Relaxed surfaces of Rh2NbGa (I4/mmm)

Miller indices refer to the conventional cell with roughly a = 4.0 Å, c = 7.4 Å. A slab's termination, or an adsorbate's site, needn't be the most stable one. Unless it was free, the lattice is the bulk crystal's, which may come from another functional.

A (112) slab (4 Ga, 4 Nb and 8 Rh atoms), relaxed in RPBE:
16
Lattice="4.6979 0 0 0 5.7325 0 0 0 21.5929" pbc="T T F"
Ga 2.035 0 7.192
Rh 4.41 1.396 7.467
Nb 2.066 2.866 7.543
Rh 4.41 4.336 7.467
Nb 4.654 0 9.619
Ga 4.63 2.866 9.605
Rh 2.278 1.417 9.651
Rh 2.278 4.315 9.651
Rh 0.671 1.449 11.942
Rh 0.671 4.283 11.942
Ga 3.017 0 11.988
Nb 2.993 2.866 11.974
Nb 0.883 0 14.05
Rh 3.237 1.47 14.126
Rh 3.237 4.263 14.126
Ga 0.914 2.866 14.401

A (112) slab with H added as an adsorbate (8 Ga, 1 H, 8 Nb and 16 Rh atoms), relaxed in RPBE with the first 16 atoms held:
33
Lattice="4.6979 5.7325 0 -4.6979 5.7325 0 0 0 21.5929" pbc="T T F"
Ga -2.663 5.732 5.942
Ga 2.035 5.732 5.942
Rh -0.288 1.396 6.217
Rh -0.288 4.336 6.217
Rh -0.288 7.129 6.217
Rh -0.288 10.069 6.217
Nb 2.066 2.866 6.293
Nb 2.066 8.599 6.293
Ga -0.068 2.866 8.355
Rh -2.42 4.315 8.401
Rh 2.278 4.315 8.401
Nb -0.044 5.732 8.369
Nb 4.654 5.732 8.369
Rh -2.42 7.15 8.401
Rh 2.278 7.15 8.401
Ga -0.068 8.599 8.355
Rh 0.665 1.443 10.707
Nb -1.739 2.874 10.719
Rh 0.67 4.288 10.691
Ga -1.681 5.733 10.707
Ga 3.02 5.732 10.734
Rh 0.67 7.177 10.691
Nb -1.739 8.591 10.718
Rh 0.665 10.022 10.707
Nb -3.635 5.732 12.844
Nb 0.996 5.732 12.825
Rh -1.32 4.276 12.858
Rh 3.347 4.265 12.888
Rh -1.32 7.19 12.859
Rh 3.347 7.198 12.887
Ga 1.049 2.868 13.154
Ga 1.049 8.596 13.154
H 4.055 5.726 13.91

A (112) slab with H added as an adsorbate (8 Ga, 1 H, 8 Nb and 16 Rh atoms), relaxed in RPBE with the first 16 atoms held:
33
Lattice="4.6979 5.7325 0 -4.6979 5.7325 0 0 0 21.5929" pbc="T T F"
Ga -2.663 5.732 5.942
Ga 2.035 5.732 5.942
Rh -0.288 1.396 6.217
Rh -0.288 4.336 6.217
Rh -0.288 7.129 6.217
Rh -0.288 10.069 6.217
Nb 2.066 2.866 6.293
Nb 2.066 8.599 6.293
Ga -0.068 2.866 8.355
Rh -2.42 4.315 8.401
Rh 2.278 4.315 8.401
Nb -0.044 5.732 8.369
Nb 4.654 5.732 8.369
Rh -2.42 7.15 8.401
Rh 2.278 7.15 8.401
Ga -0.068 8.599 8.355
Rh 0.659 1.449 10.679
Nb -1.744 2.861 10.715
Rh 0.651 4.292 10.701
Ga -1.697 5.732 10.733
Ga 3.01 5.732 10.72
Rh 0.651 7.173 10.701
Nb -1.744 8.604 10.715
Rh 0.659 10.016 10.679
Nb -3.743 5.732 12.831
Nb 1.015 5.732 12.837
Rh -1.347 4.281 12.892
Rh 3.322 4.265 12.863
Rh -1.347 7.184 12.892
Rh 3.322 7.2 12.863
Ga 0.991 2.866 13.14
Ga 0.991 8.599 13.14
H -2.005 5.732 13.917

A (112) slab with S added as an adsorbate (8 Ga, 8 Nb, 16 Rh and 1 S atoms), relaxed in RPBE with the first 16 atoms held:
33
Lattice="4.6979 5.7325 0 -4.6979 5.7325 0 0 0 21.5929" pbc="T T F"
Ga -2.663 5.732 5.942
Ga 2.035 5.732 5.942
Rh -0.288 1.396 6.217
Rh -0.288 4.336 6.217
Rh -0.288 7.129 6.217
Rh -0.288 10.069 6.217
Nb 2.066 2.866 6.293
Nb 2.066 8.599 6.293
Ga -0.068 2.866 8.355
Rh -2.42 4.315 8.401
Rh 2.278 4.315 8.401
Nb -0.044 5.732 8.369
Nb 4.654 5.732 8.369
Rh -2.42 7.15 8.401
Rh 2.278 7.15 8.401
Ga -0.068 8.599 8.355
Rh 0.614 7.183 10.648
Nb -1.734 2.867 10.704
Rh 0.638 4.314 10.662
Ga 3.019 5.738 10.715
Ga -1.748 5.756 10.737
Nb -1.722 8.612 10.722
Rh 0.652 10.014 10.66
Rh 0.678 1.474 10.751
Rh -1.454 4.26 12.825
Nb 0.951 5.748 12.798
Rh 3.311 4.264 12.858
Nb -3.819 5.744 12.928
Rh -1.218 7.146 12.904
Rh 3.229 7.183 12.851
Ga 0.853 2.956 13.133
Ga 0.979 8.614 13.116
S -2.768 7.001 14.676

A (112) slab with S added as an adsorbate (8 Ga, 8 Nb, 16 Rh and 1 S atoms), relaxed in RPBE with the first 16 atoms held:
33
Lattice="4.6979 5.7325 0 -4.6979 5.7325 0 0 0 21.5929" pbc="T T F"
Ga -2.663 5.732 5.942
Ga 2.035 5.732 5.942
Rh -0.288 1.396 6.217
Rh -0.288 4.336 6.217
Rh -0.288 7.129 6.217
Rh -0.288 10.069 6.217
Nb 2.066 2.866 6.293
Nb 2.066 8.599 6.293
Ga -0.068 2.866 8.355
Rh -2.42 4.315 8.401
Rh 2.278 4.315 8.401
Nb -0.044 5.732 8.369
Nb 4.654 5.732 8.369
Rh -2.42 7.15 8.401
Rh 2.278 7.15 8.401
Ga -0.068 8.599 8.355
Rh 0.643 1.438 10.673
Nb -1.753 2.85 10.703
Rh 0.633 4.298 10.715
Ga -1.685 5.732 10.718
Ga 2.963 5.732 10.721
Rh 0.633 7.167 10.715
Nb -1.753 8.615 10.703
Rh 0.643 10.026 10.673
Nb -3.704 5.732 12.809
Rh -1.326 4.294 12.868
Rh 3.396 4.268 12.854
Rh -1.326 7.171 12.868
Rh 3.396 7.197 12.854
Nb 1.103 5.732 12.987
Ga 1.078 2.836 13.09
Ga 1.078 8.629 13.09
S -0.499 5.732 14.704
